Relaxed structures: In0.5Ga0.5Sb/In0.375Al0.3125Ga0.3125Sb on In0.25Al0.75Sb(001)

Each layer is strained to the substrate's lattice, and an alloy is one quasirandom cell.

A superlattice of the two layers (Al8Ga19In21Sb48), relaxed in r2SCAN:
96
Lattice="8.8459 0 0 0 8.8459 0 0 0 38.0515" pbc="T T T"
Ga 8.826 4.48 0.735
Ga 4.438 4.466 0.771
Ga 4.443 8.792 0.755
In 8.828 8.8 0.791
Sb 2.203 4.448 2.207
Sb 6.638 4.522 2.281
Sb 2.325 8.833 2.321
Sb 6.521 8.745 2.395
In 6.598 2.248 3.943
In 2.255 2.257 3.944
Ga 6.594 6.595 3.935
In 2.247 6.599 3.981
Sb 8.731 6.633 5.484
Sb 0.003 2.207 5.588
Sb 4.536 6.53 5.603
Sb 4.428 2.319 5.706
Ga 4.467 4.46 7.248
In 8.809 4.457 7.234
In 4.463 8.814 7.24
In 8.8 8.806 7.239
Sb 2.312 4.528 8.779
Sb 6.539 4.425 8.895
Sb 2.208 8.741 8.887
Sb 6.632 0.006 9.003
In 2.244 2.246 10.42
Ga 6.599 2.248 10.441
Ga 2.247 6.599 10.424
Ga 6.605 6.605 10.433
Sb 0.002 6.532 11.874
Sb 8.746 2.319 11.97
Sb 4.427 6.635 11.976
Sb 4.521 2.206 12.072
Ga 4.454 4.45 13.507
Ga 8.807 4.458 13.52
Ga 4.464 8.814 13.532
In 8.813 8.819 13.505
Sb 2.221 4.415 14.945
Sb 2.301 0.014 15.044
Sb 6.614 4.517 15.067
Sb 6.553 8.751 15.165
In 2.253 2.247 16.719
In 6.597 2.24 16.729
In 2.243 6.606 16.676
Ga 6.594 6.604 16.705
Sb 8.758 6.547 18.232
Sb 4.502 6.623 18.341
Sb 0.006 2.299 18.382
Sb 4.421 2.198 18.493
Al 4.437 4.46 19.913
Al 8.832 4.474 19.897
Ga 4.437 8.784 19.915
In 8.834 8.795 19.905
Sb 2.22 4.53 21.4
Sb 6.626 4.503 21.427
Sb 2.302 8.746 21.492
Sb 6.544 8.772 21.519
In 2.251 2.244 23.051
In 6.596 2.244 23.093
Ga 2.248 6.607 23.051
Al 6.604 6.607 23.055
Sb 0.011 6.557 24.507
Sb 4.415 6.616 24.618
Sb 0.014 2.299 24.72
Sb 4.409 2.214 24.831
Al 0.007 4.495 26.207
Ga 4.413 4.481 26.218
In 0.003 8.784 26.211
Ga 4.409 8.775 26.221
Sb 2.229 4.525 27.725
Sb 6.615 4.523 27.708
Sb 2.296 8.748 27.815
Sb 6.54 8.757 27.8
In 2.252 2.24 29.367
In 6.592 2.243 29.366
Ga 2.25 6.608 29.357
Al 6.599 6.611 29.356
Sb 0.011 6.553 30.804
Sb 4.413 6.618 30.92
Sb 0.002 2.296 31.017
Sb 4.418 2.197 31.133
Al 0.011 4.494 32.505
Al 4.415 4.474 32.523
In 0.005 8.779 32.512
Ga 4.409 8.764 32.528
Sb 2.22 4.527 34.036
Sb 6.63 4.535 34.002
Sb 2.295 8.744 34.13
Sb 6.542 8.742 34.099
In 6.602 2.245 35.629
In 2.248 2.243 35.682
Ga 2.245 6.604 35.685
Al 6.607 6.605 35.671
Sb 0.007 6.566 37.138
Sb 4.422 6.612 37.237
Sb 8.825 2.294 37.306
Sb 4.451 2.219 37.404
